Relaxed surfaces of Ti4N (C2/m)

Miller indices refer to the conventional cell with roughly a = 10.8 Å, b = 3.0 Å, c = 5.1 Å, beta = 118.3°. A slab's termination, or an adsorbate's site, needn't be the most stable one. Unless it was free, the lattice is the bulk crystal's, which may come from another functional.

A (001) slab (2 N and 8 Ti atoms), relaxed in r2SCAN:
10
Lattice="2.9785 0 0 1.4893 5.3746 0 0 0 21.8038" pbc="T T F"
Ti 1.489 3.005 7.42
Ti 2.979 0.519 7.766
N 2.979 2.398 8.636
Ti 2.979 4.29 9.518
Ti 1.489 1.753 9.916
Ti 2.979 0.115 11.888
Ti 2.979 2.952 12.286
N 2.979 4.844 13.168
Ti 1.489 1.349 14.038
Ti 1.489 4.237 14.383

A (001) slab with F added as an adsorbate (1 F, 6 N and 24 Ti atoms), relaxed in r2SCAN with the first 15 atoms held:
31
Lattice="4.4678 5.3746 0 -4.4678 5.3746 0 0 0 21.8038" pbc="T T F"
Ti -1.489 3.005 6.17
Ti 1.489 3.005 6.17
Ti 0 8.38 6.17
Ti 0 0.519 6.516
Ti -1.489 5.894 6.516
Ti 1.489 5.894 6.516
N 0 2.398 7.386
N -1.489 7.773 7.386
N 1.489 7.773 7.386
Ti -2.979 4.29 8.268
Ti 0 4.29 8.268
Ti 2.979 4.29 8.268
Ti -2.979 7.128 8.666
Ti 0 7.128 8.666
Ti 2.979 7.128 8.666
Ti -0.008 0.121 10.623
Ti -1.482 5.496 10.623
Ti 1.489 5.482 10.62
Ti -0.005 2.954 11.037
Ti -1.485 8.328 11.037
Ti 1.489 8.327 11.04
N -0.002 4.837 11.917
N 2.979 4.837 11.917
N -2.979 4.85 11.866
Ti 0.007 6.722 12.749
Ti 2.971 6.722 12.749
Ti -2.979 6.705 12.797
Ti 1.489 4.225 13.126
Ti -1.51 4.261 13.168
Ti 0.02 9.635 13.168
F -2.979 4.891 14.443
